Relaxed surfaces of Pd2InAl (Fm-3m)

Miller indices refer to the conventional cell with roughly a = 6.3 Å. A slab's termination, or an adsorbate's site, needn't be the most stable one. Unless it was free, the lattice is the bulk crystal's, which may come from another functional.

A (110) slab (7 Al, 7 In and 14 Pd atoms), relaxed in r2SCAN:
28
Lattice="4.4795 0 0 0 6.335 0 0 0 27.7785" pbc="T T F"
In 0 0 6.868
Pd 2.24 1.596 7.283
Al 0 3.167 7.288
Pd 2.24 4.739 7.283
Al 2.24 0 9.322
Pd 0 1.527 9.438
In 2.24 3.167 9.435
Pd 0 4.807 9.438
Pd 2.24 1.582 11.648
Al 0 3.167 11.634
Pd 2.24 4.753 11.648
In 0 0 11.683
Al 2.24 0 13.889
Pd 0 1.603 13.889
In 2.24 3.167 13.889
Pd 0 4.732 13.889
In 0 0 16.095
Pd 2.24 1.582 16.131
Al 0 3.167 16.144
Pd 2.24 4.753 16.131
Pd 0 1.527 18.341
In 2.24 3.167 18.344
Pd 0 4.807 18.341
Al 2.24 0 18.456
Pd 2.24 1.596 20.495
Al 0 3.167 20.49
Pd 2.24 4.739 20.495
In 0 0 20.91

A (331) slab (16 Al, 16 In and 32 Pd atoms), relaxed in r2SCAN with the first 22 atoms held:
64
Lattice="8.959 0 0 2.2398 9.7629 0 0 0 25.9668" pbc="T T F"
Pd 2.24 5.652 11.167
Pd 6.719 5.652 11.167
Al 4.48 4.111 11.53
Al 8.959 4.111 11.53
Pd 2.24 2.569 11.893
Pd 6.719 2.569 11.893
In 4.48 1.028 12.257
In 8.959 1.028 12.257
Pd 4.48 9.249 12.62
Pd 8.959 9.249 12.62
Al 2.24 7.708 12.983
Al 6.719 7.708 12.983
Pd 4.48 6.166 13.347
Pd 8.959 6.166 13.347
In 2.24 4.625 13.71
In 6.719 4.625 13.71
Pd 4.48 3.083 14.073
Pd 8.959 3.083 14.073
Al 2.24 1.542 14.437
Al 6.719 1.542 14.437
Pd 0 0 14.8
Pd 4.48 0 14.8
Al 4.473 2.867 7.533
In 6.713 9.435 7.456
In 8.957 0.011 7.732
Pd 2.407 1.325 7.838
Pd 6.539 1.329 7.833
Pd 4.443 8.182 8.381
Pd 8.992 8.228 8.393
Al 2.247 6.731 8.682
Al 6.699 6.715 8.692
Pd 4.466 5.146 8.944
In 2.117 3.692 9.079
In 6.829 3.697 9.071
Pd 8.956 5.353 9.103
Pd 8.947 2.082 9.736
Pd 4.473 2.147 9.878
Al 2.236 0.495 10.123
Al 6.712 0.513 10.122
Pd 6.697 8.813 10.415
Pd 2.255 8.761 10.464
In 4.489 7.177 10.824
In 8.943 7.257 10.87
In 4.47 8.238 15.143
In 8.975 8.158 15.097
Pd 6.704 6.654 15.503
Pd 2.262 6.602 15.552
Al 8.966 5.139 15.844
Al 4.483 5.157 15.844
Pd 2.246 3.506 16.089
Pd 6.731 3.57 16.231
Pd 6.722 0.299 16.864
In 4.603 1.96 16.887
In 8.849 1.955 16.896
Pd 2.253 0.506 17.023
Al 2.26 8.7 17.275
Al 6.712 8.684 17.285
Pd 4.516 7.233 17.586
Pd 8.926 7.187 17.574
Pd 4.312 4.327 18.129
Pd 9.139 4.323 18.134
In 6.721 5.641 18.235
Al 2.246 2.786 18.434
In 2.246 5.98 18.511

A (111) slab (8 Al, 8 In and 16 Pd atoms), relaxed in r2SCAN with the first 14 atoms held:
32
Lattice="4.4795 0 0 0 7.7587 0 0 0 28.97" pbc="T T F"
In 0 2.586 11.742
In 2.24 6.466 11.742
Pd 2.24 1.293 12.656
Pd 0 5.172 12.656
Al 0 0 13.571
Al 2.24 3.879 13.571
Pd 0 2.586 14.485
Pd 2.24 6.466 14.485
In 2.24 1.293 15.399
In 0 5.172 15.399
Pd 0 0 16.314
Pd 2.24 3.879 16.314
Al 0 2.586 17.228
Al 2.24 6.466 17.228
Pd 0 5.201 7.638
In 0 0.097 7.893
In 2.24 3.772 7.91
Pd 0 2.564 9.029
Pd 2.24 6.518 9.039
Al 2.24 1.305 9.899
Al 0 5.175 10.028
Pd 0 0.019 10.735
Pd 2.24 3.861 10.83
Pd 2.24 1.2 18.137
Pd 0 5.243 18.098
In 2.24 3.906 18.938
In 0 7.719 19.302
Pd 0 2.577 19.954
Pd 2.24 6.465 20.065
Al 2.24 1.428 20.74
Al 0 5.04 20.862
Pd 2.24 3.864 21.496

A (100) slab (10 Al, 10 In and 20 Pd atoms), relaxed in r2SCAN:
40
Lattice="6.335 0 0 0 6.335 0 0 0 30.1775" pbc="T T F"
Pd 1.584 1.584 7.539
Pd 1.584 4.751 7.539
In 5.942 0 8.29
In 3.56 3.167 8.29
Al 2.943 0 8.922
Al 0.224 3.167 8.922
Pd 4.751 1.584 10.208
Pd 4.751 4.751 10.208
Pd 1.584 1.584 10.515
Pd 1.584 4.751 10.515
Al 6.311 0 11.837
Al 3.191 3.167 11.837
In 3.242 0 11.939
In 6.261 3.167 11.939
Pd 1.584 1.584 13.529
Pd 4.751 1.584 13.535
Pd 1.584 4.751 13.529
Pd 4.751 4.751 13.535
In 0.002 0 15.089
Al 3.161 0 15.089
Al 0.006 3.167 15.089
In 3.165 3.167 15.089
Pd 1.584 1.584 16.648
Pd 4.751 1.584 16.642
Pd 1.584 4.751 16.648
Pd 4.751 4.751 16.642
In 3.242 0 18.238
In 6.261 3.167 18.238
Al 6.311 0 18.34
Al 3.191 3.167 18.34
Pd 1.584 1.584 19.662
Pd 1.584 4.751 19.662
Pd 4.751 1.584 19.97
Pd 4.751 4.751 19.97
Al 2.943 0 21.255
Al 0.224 3.167 21.255
In 5.942 0 21.888
In 3.56 3.167 21.888
Pd 1.584 1.584 22.638
Pd 1.584 4.751 22.638
